Relaxed surfaces of CuAl3SiSeAs4 (P1)

Miller indices refer to the conventional cell with roughly a = 6.8 Å, b = 6.9 Å, c = 5.6 Å, alpha = 66.0°, beta = 65.8°, gamma = 80.1°. A slab's termination, or an adsorbate's site, needn't be the most stable one. Unless it was free, the lattice is the bulk crystal's, which may come from another functional.

A (01-2) slab (18 Al, 24 As, 6 Cu, 6 Se and 6 Si atoms), relaxed in r2SCAN with the first 20 atoms held:
60
Lattice="6.827 0 0 -2.1333 16.1575 0 0 0 24.1882" pbc="T T F"
As 5.796 0.785 11.042
As -1.049 10.554 11.049
Al 3.428 0.079 11.056
Al 5.841 3.248 11.134
As 1.312 4.065 11.131
Al 1.35 6.497 11.109
Si 3.583 9.689 11.058
Cu -1.015 12.927 11.143
Se 1.336 13.767 11.117
As 3.631 7.334 11.16
Si 2.389 3.226 13.044
As 4.584 4.091 13.035
Al 0.101 9.773 13.042
As 2.468 10.479 13.028
Al 0.156 0.034 13.095
As 2.437 0.871 13.146
Cu 4.618 6.465 13.128
Se 0.142 7.304 13.103
Al 2.514 12.943 13.12
As 4.811 13.76 13.117
As 1.36 4.068 6.626
As 3.617 7.062 6.851
As 1.473 13.643 6.908
As 5.905 0.763 7.076
Se -0.903 10.476 7.076
Si 1.682 6.093 7.609
Al 1.599 15.924 7.63
Al 6.284 3.104 7.687
Cu 3.865 9.239 7.68
Al -0.618 12.757 7.669
Cu 2.015 3.462 8.9
Al 4.6 6.59 8.999
Al 2.481 12.939 9.038
As 2.237 0.992 9.075
As 0.172 7.205 9.071
Al 0.173 9.698 9.095
As 2.49 10.494 9.13
Si -2.05 16.147 9.055
Se 4.625 4.056 9.151
As 4.747 13.813 9.226
Al 5.74 3.26 15.036
As 1.258 4.025 14.951
As 1.223 13.891 15.023
Se 5.767 0.789 15.112
As 3.527 7.346 15.07
Al 3.625 9.785 15.145
As -0.906 10.564 15.12
Si -0.956 12.916 15.076
Al 1.237 6.507 15.195
Cu 3.134 0.183 15.366
Si 5.016 6.273 16.423
Al 2.768 12.793 16.519
Al 2.705 2.905 16.58
Cu 0.488 9.362 16.553
Al -1.44 15.996 16.564
As 4.796 4.062 17.148
As 4.959 13.647 17.142
As 0.138 7.151 17.236
Se 2.53 10.534 17.166
As 2.541 0.812 17.648

A (010) slab (6 Al, 8 As, 2 Cu, 2 Se and 2 Si atoms), relaxed in r2SCAN with the first 8 atoms held:
20
Lattice="5.6157 0 0 2.8026 6.2252 0 0 0 26.0057" pbc="T T F"
As 1.362 0.667 10.887
Al 5.664 2.637 11.433
As 7.075 4.521 12.069
Cu 2.808 0.053 12.669
Se 4.238 1.988 13.336
Al 2.859 3.934 13.969
As 4.313 5.78 14.586
Al 5.599 1.33 15.29
Se 1.454 1.961 7.032
Al 6.047 3.682 8.176
As 7.198 5.781 8.213
Al 2.723 1.25 8.914
As 4.106 3.24 9.612
Si 2.748 5.151 10.171
As 6.948 3.348 15.861
Si 5.485 5.164 16.543
As 4.075 0.767 17.162
Al 3.154 2.992 17.437
Cu 2.964 5.869 18.171
As 4.65 4.425 18.632

A (-122) slab (18 Al, 24 As, 6 Cu, 6 Se and 6 Si atoms), relaxed in r2SCAN with the first 20 atoms held:
60
Lattice="6.8681 0 0 -2.3608 16.1433 0 0 0 24.1341" pbc="T T F"
Si 5.687 3.353 11.048
As 1.079 9.012 11.022
Al 3.473 0.17 11.093
As 3.458 2.608 11.095
As 5.627 5.711 11.116
Al 1.041 6.545 11.137
Al 3.405 9.891 11.085
As 3.425 12.321 11.135
Cu -1.167 12.971 11.118
Se -1.203 15.468 11.111
As -0.025 2.571 12.997
Si 2.221 13.056 13.024
Al 6.804 0.104 13.112
Al 2.301 3.45 13.061
As 2.321 5.88 13.111
Cu 4.597 6.53 13.094
Se 4.56 9.027 13.087
Al 0.008 9.872 13.069
As -0.008 12.311 13.071
As 2.162 15.414 13.092
As 3.317 2.532 6.648
As 5.502 5.821 6.874
As 0.978 9.148 6.997
Se 3.364 12.373 7.047
As -1.256 15.619 7.075
Al 5.296 3.544 7.62
Al 0.689 6.855 7.601
Si 3.068 0.567 7.722
Cu 3.046 10.033 7.672
Al -1.439 13.275 7.75
Cu 2.485 2.988 8.908
Al 4.596 6.573 9.032
Si -0.044 9.71 9
Al 6.823 0.213 9.111
Se 2.258 5.664 9.089
As 4.569 9.025 9.119
Al 2.21 12.915 9.083
As 2.16 15.442 9.08
As 0.047 2.62 9.175
As -0.04 12.077 9.208
Se 3.474 2.492 15.038
As 5.77 5.88 15.047
Si 1.132 6.636 15.041
As 3.373 12.269 14.968
Al 5.764 3.471 15.06
As 1.098 8.995 15.055
Al -1.158 13.087 15.097
As -1.081 15.557 15.068
Al 3.416 9.757 15.229
Cu 1.394 16.046 15.293
Si 6.496 0.284 16.467
Al 1.92 3.66 16.474
Cu -0.432 10.01 16.498
Al 1.911 13.514 16.478
Al 4.306 7.026 16.577
As -0.135 2.525 17.122
As 2.138 5.959 17.094
Se -0.076 12.386 17.119
As 4.404 9.255 17.347
As 2.284 15.649 17.533

A (1-30) slab (18 Al, 24 As, 6 Cu, 6 Se and 6 Si atoms), relaxed in r2SCAN with the first 20 atoms held:
60
Lattice="5.6157 0 0 0.0186 19.7433 0 0 0 24.1405" pbc="T T F"
Al 2.803 5.888 11.022
As 4.192 19.72 11.035
Si 2.78 1.88 11.112
As 4.171 3.833 11.123
As 4.33 7.795 11.127
Al 2.875 9.741 11.125
Se 4.255 11.787 11.108
Cu 2.824 13.834 11.126
As 4.289 15.69 11.138
Al 2.878 17.679 11.143
As 1.379 13.817 13.011
Al 5.624 19.728 12.998
As 1.517 1.891 13.102
Al 0.062 3.838 13.101
Se 1.442 5.884 13.084
Cu 0.011 7.931 13.102
As 1.476 9.787 13.114
Al 0.065 11.775 13.119
Si 5.601 15.72 13.088
As 1.376 17.673 13.098
As 4.447 19.622 6.6
As 4.545 7.809 6.955
As 4.207 11.855 7.04
Se 4.342 3.807 7.109
As 4.296 15.634 7.087
Al 3.231 9.677 7.636
Al 3.334 17.832 7.625
Al 3.362 1.702 7.69
Cu 3.292 5.94 7.681
Si 3.169 13.762 7.875
Cu 5.262 0.039 8.887
Al 5.622 11.716 9.031
Al 0.048 3.851 9.094
As 1.387 5.881 9.05
Si 5.533 7.729 9.055
Al 0.048 15.746 9.129
Se 1.424 17.782 9.132
As 1.415 1.792 9.175
As 1.357 9.69 9.178
As 1.381 13.715 9.249
As 4.108 7.88 14.922
Se 4.226 0.036 15.052
As 4.243 3.775 15.07
Al 2.868 5.805 15.141
Si 2.81 9.825 15.061
As 4.155 11.8 15.052
Al 2.764 13.901 15.053
As 4.343 15.763 15.084
Al 2.798 17.678 15.206
Cu 2.504 2.064 15.284
Al 0.38 7.793 16.347
Si 0.473 3.783 16.478
Al 0.467 11.764 16.529
Cu 0.572 15.969 16.523
Al 0.565 19.725 16.583
As 1.649 9.745 17.12
Se 1.535 13.759 17.138
As 1.487 5.783 17.158
As 1.74 17.811 17.337
As 1.471 2.033 17.491
